Relaxed surfaces of Sn3Ti2O9HfB2N2 (P312)

Miller indices refer to the conventional cell with roughly a = 5.1 Å, c = 26.9 Å. A slab's termination, or an adsorbate's site, needn't be the most stable one. Unless it was free, the lattice is the bulk crystal's, which may come from another functional.

A (0001) slab (4 B, 2 Hf, 4 N, 18 O, 6 Sn and 4 Ti atoms), relaxed in r2SCAN with the first 20 atoms held:
38
Lattice="5.106 0 0 -2.553 4.4219 0 0 0 38.0506" pbc="T T F"
O 3.499 0.025 12.574
O 0.825 1.379 12.574
O 3.334 3.018 12.574
Ti 0 0 13.689
Hf 2.553 1.474 13.678
O 1.608 0.028 14.794
O 4.278 1.379 14.794
O 1.773 3.015 14.794
Sn 0 2.948 15.951
Sn 0 0 18.805
O 3.29 0 19.924
O 0.908 1.572 19.924
O 3.461 2.849 19.924
Ti 2.553 1.474 20.983
Ti 0 2.948 20.983
O 1.816 0 22.043
O 4.198 1.572 22.043
O 1.645 2.849 22.043
Sn 0 0 23.161
Sn 0 2.948 26.016
N 0 0 7.519
N 2.553 0 7.514
B 0 1.474 7.517
B 2.553 1.474 7.514
N -1.277 2.211 7.514
N 1.277 2.211 7.514
B -1.276 3.685 7.517
B 1.276 3.685 7.517
Sn 0 2.948 11.416
O 3.498 0.028 27.173
O 0.828 1.379 27.173
O 3.333 3.015 27.173
Ti 0 0 28.278
Hf 2.553 1.474 28.288
O 1.607 0.025 29.392
O 4.281 1.379 29.392
O 1.771 3.018 29.392
Sn 0 2.948 30.551

A (2-1-12) slab (20 B, 10 Hf, 20 N, 90 O, 30 Sn and 20 Ti atoms), relaxed in r2SCAN:
190
Lattice="8.8439 0 0 0 27.4457 0 0 0 28.7813" pbc="T T F"
Sn 7.817 5.992 7.146
O 8.589 7.931 7.612
O 6.143 7.036 7.802
O 2.869 6.035 7.943
O 3.696 8.406 8.076
Hf 1.595 7.54 8.447
Ti 4.464 6.631 8.542
O 1.445 0.005 8.737
O 7.504 0.015 8.745
N 1.848 9.628 8.693
Sn 0.052 25.625 8.652
B 3.254 9.523 8.756
O 0.25 5.717 8.883
O 4.472 0.393 8.952
Sn 7.169 8.71 8.955
O 5.058 4.998 9.301
Sn 7.459 18.391 9.329
O 6.125 20.232 9.413
O 8.793 20.254 9.37
O 3.214 20.535 9.464
Ti 3.034 26.854 9.571
Ti 5.912 26.859 9.573
B 1.094 10.293 9.697
N 4.093 10.303 9.676
Sn 0.056 1.223 9.781
N 8.507 10.145 9.789
B 5.511 10.154 9.813
O 4.474 25.516 9.81
O 1.735 25.349 10.125
O 7.207 25.356 10.124
Hf 1.637 19.607 10.246
Ti 4.563 19.606 10.238
Sn 3.396 3.836 10.255
O 4.489 7.23 10.373
O 7.441 7.199 10.383
O 1.578 7.326 10.419
Sn 7.48 21.48 10.45
O 3.143 18.228 10.601
Ti 0.2 5.892 10.709
N 1.863 11.012 10.746
N 6.284 10.799 10.822
B 7.785 10.778 10.832
B 3.328 10.973 10.757
O 5.861 18.106 10.763
Hf 5.987 5.86 10.987
O 0.314 18.136 10.953
O 1.599 4.719 11.347
O 7.629 4.686 11.319
Sn 4.483 23.997 11.299
O 2.894 27.42 11.289
O 6.043 27.415 11.293
O 0.052 27.182 11.373
O 4.666 4.448 11.81
Sn 3.078 8.071 11.771
B 1.128 11.368 11.942
N 4.079 11.414 11.924
Ti 1.505 25.949 11.874
Ti 7.444 25.953 11.874
B 5.539 11.316 11.966
N 8.502 11.346 11.958
O 4.633 20.246 11.966
O 7.591 20.056 12.094
O 1.557 20.257 12.087
Sn 3.033 16.766 12.168
O 0.053 24.826 12.438
Sn 4.47 0.831 12.509
O 2.95 24.867 12.547
O 6.003 24.858 12.551
O 0.184 6.579 12.711
Ti 0.162 18.793 12.7
Hf 6.073 18.793 12.652
O 5.92 6.5 12.916
Sn 7.451 3.183 12.974
O 3.155 6.423 13.017
N 6.287 11.623 13.164
B 7.759 11.611 13.167
N 1.871 11.658 13.156
B 3.334 11.653 13.154
O 7.609 17.626 13.307
Sn 3.105 21.14 13.252
Hf 1.533 5.213 13.377
O 1.555 17.726 13.409
O 4.532 17.67 13.387
Ti 4.541 5.212 13.588
O 1.639 26.758 13.718
O 7.312 26.755 13.717
Sn 7.546 7.498 13.872
O 4.478 26.745 13.908
O 3.107 3.981 14.043
Sn 0.052 23.382 14.045
O 0.134 3.977 14.177
O 5.947 4.031 14.204
B 1.127 11.823 14.391
N 4.077 11.823 14.391
B 5.544 11.823 14.391
N 8.502 11.823 14.391
Ti 2.989 25.546 14.391
Ti 5.964 25.546 14.391
O 5.947 19.615 14.577
O 0.134 19.669 14.604
Sn 0.052 0.264 14.736
O 3.107 19.665 14.739
Sn 7.546 16.148 14.91
O 4.478 24.347 14.873
O 1.639 24.334 15.064
O 7.312 24.337 15.064
Ti 4.541 18.434 15.194
O 1.555 5.92 15.372
O 4.532 5.976 15.394
Hf 1.533 18.433 15.404
Sn 3.105 2.506 15.529
O 7.609 6.02 15.474
N 1.871 11.988 15.625
B 3.334 11.993 15.627
N 6.287 12.023 15.617
B 7.759 12.035 15.614
O 3.155 17.223 15.765
Sn 7.451 20.463 15.807
O 5.92 17.146 15.865
Ti 0.162 4.853 16.081
Hf 6.073 4.853 16.129
O 0.184 17.067 16.07
O 2.95 26.225 16.234
O 6.003 26.234 16.231
Sn 4.47 22.815 16.272
O 0.053 26.266 16.344
Sn 3.033 6.88 16.613
O 1.557 3.389 16.695
O 7.591 3.59 16.687
O 4.633 3.4 16.815
B 1.128 12.278 16.839
B 5.539 12.33 16.815
N 8.502 12.3 16.823
N 4.079 12.232 16.858
Ti 1.505 25.142 16.907
Ti 7.444 25.139 16.907
Sn 3.078 15.575 17.01
O 4.666 19.198 16.972
O 1.599 18.927 17.434
O 0.052 23.91 17.408
O 7.629 18.96 17.462
O 2.894 23.671 17.493
O 6.043 23.677 17.488
Sn 4.483 27.094 17.482
O 0.314 5.51 17.828
Hf 5.987 17.786 17.795
B 7.785 12.868 17.949
O 5.861 5.54 18.018
N 1.863 12.634 18.035
B 3.328 12.673 18.025
N 6.284 12.847 17.959
Ti 0.2 17.754 18.073
O 3.143 5.418 18.18
Sn 7.48 2.166 18.332
O 1.578 16.32 18.362
O 4.489 16.416 18.408
O 7.441 16.447 18.398
Hf 1.637 4.039 18.535
Ti 4.563 4.04 18.543
Sn 3.396 19.81 18.527
O 1.735 25.742 18.656
O 7.207 25.736 18.657
B 5.511 13.492 18.968
N 8.507 13.501 18.992
Sn 0.056 22.423 19
O 4.474 25.575 18.971
N 4.093 13.343 19.105
B 1.094 13.353 19.084
Ti 3.034 24.238 19.211
Ti 5.912 24.233 19.208
O 3.214 3.111 19.318
O 6.125 3.414 19.368
O 8.793 3.392 19.411
Sn 7.459 5.255 19.452
O 5.058 18.648 19.481
Sn 7.169 14.936 19.827
O 4.472 23.253 19.83
O 0.25 17.929 19.899
B 3.254 14.123 20.025
O 1.445 23.641 20.044
O 7.504 23.631 20.036
N 1.848 14.018 20.088
Sn 0.052 25.466 20.129
Ti 4.464 17.015 20.239
Hf 1.595 16.106 20.334
O 3.696 15.24 20.705
O 2.869 17.611 20.839
O 6.143 16.61 20.979
O 8.589 15.715 21.169
Sn 7.817 17.654 21.635

A (0001) slab (4 B, 2 Hf, 4 N, 18 O, 6 Sn and 4 Ti atoms), relaxed in r2SCAN with the first 20 atoms held:
38
Lattice="5.106 0 0 -2.553 4.4219 0 0 0 39.112" pbc="T T F"
Sn 0 0 11.856
Sn 0 2.948 14.71
O 3.498 0.028 15.868
O 0.828 1.379 15.868
O 3.333 3.015 15.868
Ti 0 0 16.972
Hf 2.553 1.474 16.983
O 1.607 0.025 18.087
O 4.281 1.379 18.087
O 1.772 3.018 18.087
Sn 0 2.948 19.245
N 0 0 23.161
N 2.553 0 23.161
B 0 1.474 23.161
B 2.553 1.474 23.161
N -1.277 2.211 23.161
N 1.277 2.211 23.161
B -1.276 3.685 23.161
B 1.276 3.685 23.161
Sn 0 2.948 27.077
Sn 0 0 7.499
O 0.907 1.572 8.619
O -1.645 2.851 8.619
O 0.738 4.421 8.619
Ti 2.553 1.474 9.671
Ti 0 2.948 9.686
O 1.816 0.001 10.738
O 4.197 1.572 10.738
O 1.646 2.848 10.738
O 3.499 0.027 28.234
O 0.827 1.379 28.234
O 3.334 3.017 28.234
Ti 0 0 29.345
Hf 2.553 1.474 29.343
O 1.608 0.026 30.454
O 4.279 1.379 30.454
O 1.772 3.017 30.454
Sn 0 2.948 31.612

A (2-1-13) slab (20 B, 10 Hf, 20 N, 90 O, 30 Sn and 20 Ti atoms), relaxed in r2SCAN with the first 62 atoms held:
190
Lattice="8.8439 0 0 4.4219 28.0331 0 0 0 27.1324" pbc="T T F"
Hf 5.896 17.518 11.644
Ti 8.844 17.529 11.647
O 8.844 24.023 11.604
O 5.994 23.976 11.768
O 11.693 23.976 11.767
Sn 4.422 27.338 11.779
O 7.44 16.243 12.094
O 10.223 16.231 12.136
O 4.447 16.198 12.252
Sn 11.792 19.704 12.265
N 4.422 10.878 12.412
B 5.896 10.878 12.412
N 8.844 10.878 12.412
B 10.318 10.878 12.412
Sn 2.948 2.051 12.559
O 4.447 5.558 12.571
O 1.379 5.525 12.687
O 7.44 5.513 12.73
Sn 8.844 22.45 13.045
O 7.271 25.812 13.056
O 10.416 25.813 13.055
Hf 5.896 4.237 13.18
Ti 8.844 4.226 13.177
O 4.422 25.766 13.22
Sn 7.37 14.645 13.482
O 8.872 18.152 13.496
O 7.437 2.951 13.625
N 2.211 10.529 13.639
B 3.685 10.529 13.64
N 6.633 10.529 13.64
B 8.107 10.529 13.639
O 5.801 18.12 13.608
Ti 5.896 24.546 13.64
Ti 11.792 24.546 13.64
O 1.379 2.938 13.672
O 3.015 18.107 13.654
O 4.45 2.906 13.784
Sn 2.948 6.413 13.798
Ti 4.422 16.832 14.103
Hf 10.318 16.821 14.1
O 4.422 23.325 14.059
O 7.271 23.279 14.223
O 10.416 23.278 14.224
Sn 8.844 26.641 14.235
O 3.018 15.545 14.55
O 5.801 15.533 14.592
O 8.869 15.5 14.708
Sn 7.37 19.007 14.721
N 4.422 10.18 14.868
B 5.896 10.18 14.868
N 8.844 10.18 14.868
B 10.318 10.18 14.868
Sn 7.37 1.353 15.015
O 8.869 4.86 15.027
O 5.801 4.827 15.143
O 3.018 4.815 15.185
Sn 4.422 21.753 15.501
O 5.994 25.115 15.511
O 11.693 25.115 15.512
Hf 1.474 3.54 15.636
Ti 4.422 3.529 15.632
O 8.844 25.068 15.676
Sn 2.875 4.854 7.3
O 4.22 6.755 7.519
O 1.549 6.689 7.572
N 4.4 12.37 7.601
N 8.823 12.392 7.607
O 7.492 7.002 7.655
B 5.648 12.261 7.947
B 10.069 12.266 7.949
Sn 8.844 24.828 7.921
O 7.445 26.676 8.024
O 10.241 26.683 8.028
O 4.422 26.99 8.202
Hf 5.903 5.993 8.299
Ti 8.834 5.988 8.326
Sn 7.311 17.189 8.289
O 5.976 19.082 8.447
O 8.659 19.156 8.37
O 7.417 4.58 8.513
O 3.068 19.341 8.468
O 1.273 4.442 8.716
Sn 2.9 7.827 8.715
O 4.557 4.461 8.815
N 2.225 11.967 8.846
B 3.699 11.99 8.784
N 6.648 11.975 8.849
B 8.122 12.001 8.787
Ti 5.868 26.027 8.831
Ti 11.817 26.032 8.832
O 4.421 24.682 9.087
Sn 8.839 27.877 9.074
Ti 4.422 18.389 9.203
Hf 10.316 18.376 9.177
O 7.17 24.557 9.377
O 10.515 24.56 9.376
O 2.993 16.984 9.484
Sn 7.336 20.288 9.495
O 5.702 16.895 9.701
O 8.947 16.935 9.8
Sn 7.375 2.938 9.874
N 4.42 11.595 10.022
N 8.842 11.601 10.024
O 8.9 6.45 10.118
B 5.884 11.59 10.056
B 10.307 11.589 10.056
O 3.013 6.228 10.214
O 5.832 6.429 10.198
Sn 4.424 23.134 10.536
Ti 4.416 4.913 10.644
O 5.996 26.578 10.567
O 11.692 26.578 10.57
Hf 1.477 4.935 10.672
O 8.843 26.4 10.669
Sn 2.951 15.413 10.903
O 4.469 18.949 10.975
O 3.027 3.677 11.135
O 7.438 18.788 11.142
O 10.252 18.914 11.064
O 5.847 3.735 11.157
N 2.217 11.226 11.226
B 3.683 11.232 11.217
N 6.639 11.224 11.225
B 8.106 11.235 11.219
Ti 7.39 25.16 11.151
Ti 10.299 25.158 11.151
O 8.834 3.672 11.28
Sn 7.371 7.185 11.471
Sn 2.951 13.873 15.81
B 3.669 9.838 16.036
B 8.09 9.839 16.037
O 4.413 17.387 15.998
O 3.016 2.269 16.136
N 2.206 9.834 16.067
N 6.628 9.831 16.067
O 10.269 17.325 16.121
O 7.449 17.383 16.144
Ti 7.39 23.932 16.128
Ti 10.299 23.933 16.128
O 5.83 2.144 16.215
O 8.891 2.108 16.303
Sn 7.373 5.649 16.379
Hf 5.899 16.124 16.607
Ti 8.838 16.146 16.637
O 8.843 22.691 16.61
O 5.996 22.513 16.712
O 11.692 22.513 16.709
Sn 4.424 25.958 16.743
O 10.256 14.629 17.081
O 7.437 14.834 17.063
O 4.479 14.608 17.161
N 4.433 9.479 17.252
B 5.906 9.46 17.313
N 8.855 9.48 17.253
B 10.328 9.457 17.313
Sn 2.953 18.121 17.404
O 4.524 4.122 17.479
O 1.28 4.159 17.579
Sn 2.914 0.77 17.783
O 7.415 4.073 17.797
O 7.17 24.534 17.903
O 10.515 24.531 17.904
Hf 5.894 2.681 18.102
Ti 8.843 2.667 18.075
B 3.433 9.205 18.157
B 7.854 9.207 18.157
Sn 8.839 21.213 18.205
O 4.421 24.409 18.192
Ti 5.868 23.064 18.449
Ti 11.817 23.059 18.448
N 2.185 9.095 18.5
N 6.607 9.102 18.504
O 8.981 16.598 18.464
Sn 7.328 13.228 18.561
O 5.697 16.616 18.564
O 7.49 1.714 18.81
O 1.553 1.974 18.833
O 2.997 16.48 18.762
O 4.238 1.9 18.908
Sn 2.887 3.869 18.989
Ti 4.415 15.071 18.953
Hf 10.328 15.066 18.981
O 4.422 22.101 19.078
O 7.445 22.415 19.256
O 10.241 22.408 19.251
Sn 8.844 24.263 19.358
O 3.074 14.063 19.632
O 5.974 14.365 19.703
O 8.643 14.307 19.76
Sn 7.3 16.199 19.98

A (11-20) slab (20 B, 10 Hf, 20 N, 90 O, 30 Sn and 20 Ti atoms), relaxed in r2SCAN with the first 60 atoms held:
190
Lattice="8.8439 0 0 0 26.9666 0 0 0 27.4352" pbc="T T F"
O 3.015 6.19 12.11
O 3.018 18.557 12.111
O 0 25.907 12.067
O 5.801 6.19 12.158
O 5.801 18.557 12.155
O 2.849 25.907 12.237
O 5.994 25.907 12.238
O 0.028 6.19 12.275
O 0.025 18.557 12.276
N 2.211 13.483 12.606
B 3.685 13.483 12.607
N 6.633 13.483 12.607
B 8.107 13.483 12.606
O 4.447 8.409 12.937
O 4.45 20.777 12.938
O 1.572 1.059 12.975
O 7.271 1.059 12.975
O 4.422 1.059 13.146
O 1.379 8.409 13.058
O 7.44 8.409 13.102
O 1.379 20.777 13.055
O 7.437 20.777 13.103
Ti 2.948 0 13.883
Ti 5.896 0 13.883
Sn 0 2.178 13.883
Sn 2.948 5.033 13.883
Ti 0 7.294 13.883
Hf 5.896 7.305 13.883
Sn 2.948 9.567 13.883
N 0 13.483 13.883
B 1.474 13.483 13.883
N 4.422 13.483 13.883
B 5.896 13.483 13.883
Sn 2.948 17.399 13.883
Ti 0 19.673 13.883
Hf 5.896 19.661 13.883
Sn 2.948 21.934 13.883
Sn 0 24.789 13.883
O 4.422 25.907 14.62
O 1.379 6.19 14.711
O 7.437 6.19 14.663
O 1.379 18.557 14.708
O 7.44 18.557 14.664
O 4.45 6.19 14.828
O 4.447 18.557 14.829
O 1.572 25.907 14.791
O 7.271 25.907 14.79
N 2.211 13.483 15.16
B 3.685 13.483 15.159
N 6.633 13.483 15.159
B 8.107 13.483 15.16
O 2.849 1.059 15.528
O 5.994 1.059 15.528
O 0.025 8.409 15.49
O 0.028 20.777 15.491
O 5.801 8.409 15.611
O 5.801 20.777 15.608
O 0 1.059 15.699
O 3.018 8.409 15.655
O 3.015 20.777 15.656
N 2.19 13.592 7.57
N 6.612 13.583 7.571
O 1.547 7.999 7.828
O 4.22 8.028 7.758
O 7.488 8.273 7.792
O 1.546 20.37 7.825
O 4.219 20.415 7.761
O 7.488 20.66 7.797
B 3.437 13.578 7.934
B 7.859 13.568 7.933
O 1.402 0.747 7.961
O 7.454 0.752 7.966
O 4.426 1.096 8.053
Sn 2.874 6.16 8.109
Sn 2.874 18.541 8.101
Sn 0.005 25.906 8.252
Sn 2.907 9.425 8.563
Sn 2.898 21.804 8.573
Sn 0.009 2.149 8.716
Hf 5.903 7.526 8.731
Hf 5.902 19.905 8.73
Ti 8.834 7.539 8.752
B 5.911 13.548 8.812
B 1.489 13.552 8.812
Ti 8.832 19.914 8.751
Ti 2.986 0.311 8.902
Ti 5.866 0.311 8.9
N 0.015 13.541 8.879
N 4.437 13.548 8.879
O 7.416 6.252 9.38
O 7.415 18.626 9.372
O 4.424 26.019 9.453
O 1.272 6.191 9.585
O 1.272 18.56 9.58
O 4.553 6.227 9.679
O 4.552 18.605 9.676
O 1.693 25.941 9.743
O 7.155 25.937 9.741
N 2.209 13.518 10.112
B 3.673 13.517 10.146
N 6.631 13.51 10.112
B 8.095 13.514 10.146
O 0.046 8.526 10.321
O 0.05 20.893 10.322
O 5.837 8.509 10.416
O 5.836 20.878 10.42
O 2.862 1.237 10.465
O 5.986 1.229 10.464
O 3.017 8.345 10.48
O 3.014 20.716 10.483
O 0.002 1.028 10.577
Sn 7.375 5.094 11.167
Sn 7.371 17.468 11.157
Sn 4.418 24.836 11.212
Ti 4.408 7.214 11.286
Hf 1.475 7.263 11.3
Hf 1.473 19.622 11.298
Ti 4.408 19.594 11.282
Ti 1.453 26.908 11.332
Ti 7.389 26.906 11.332
Sn 7.363 9.631 11.402
N 0.007 13.491 11.371
B 1.473 13.497 11.361
N 4.429 13.491 11.371
B 5.895 13.495 11.361
Sn 7.366 22.014 11.402
Sn 4.423 2.333 11.485
Sn 4.423 24.633 16.281
Ti 1.453 0.059 16.434
Ti 7.389 0.06 16.434
Sn 7.366 4.952 16.365
B 1.458 13.484 16.377
N 4.418 13.487 16.408
B 5.88 13.486 16.377
N 8.84 13.486 16.408
Sn 7.364 17.338 16.368
Hf 1.473 7.345 16.469
Ti 4.409 7.374 16.484
Hf 1.474 19.704 16.468
Ti 4.407 19.752 16.482
Sn 4.418 2.13 16.554
Sn 7.371 9.5 16.611
Sn 7.374 21.873 16.598
O 0.001 25.938 17.189
O 5.835 6.088 17.346
O 3.014 6.25 17.282
O 3.016 18.624 17.287
O 2.862 25.73 17.301
O 5.986 25.737 17.302
O 0.049 6.073 17.443
O 0.044 18.445 17.449
O 5.837 18.46 17.352
N 2.223 13.488 17.645
N 6.645 13.493 17.645
B 3.696 13.489 17.708
B 8.118 13.493 17.708
O 1.694 1.026 18.023
O 7.155 1.029 18.025
O 4.551 8.36 18.09
O 4.551 20.742 18.086
O 1.272 8.404 18.187
O 1.27 20.782 18.178
O 4.424 0.947 18.313
O 7.415 8.339 18.392
O 7.411 20.72 18.386
B 1.224 13.499 18.59
B 5.645 13.493 18.59
N 8.819 13.505 18.95
Ti 2.986 26.655 18.864
Ti 5.867 26.656 18.866
Hf 5.902 7.06 19.036
Ti 8.833 7.051 19.015
N 4.398 13.495 18.951
Hf 5.898 19.443 19.037
Ti 8.829 19.437 19.016
Sn 0.009 24.817 19.049
Sn 2.899 5.161 19.192
Sn 2.892 17.544 19.211
Sn 0.005 1.06 19.514
Sn 2.875 8.425 19.665
Sn 2.87 20.812 19.657
O 4.426 25.871 19.713
O 1.402 26.219 19.805
O 7.454 26.214 19.8
O 1.546 6.593 19.94
O 1.541 18.986 19.945
O 7.488 6.306 19.97
O 4.22 6.549 20.005
O 7.485 18.707 19.981
O 4.214 18.94 20.008
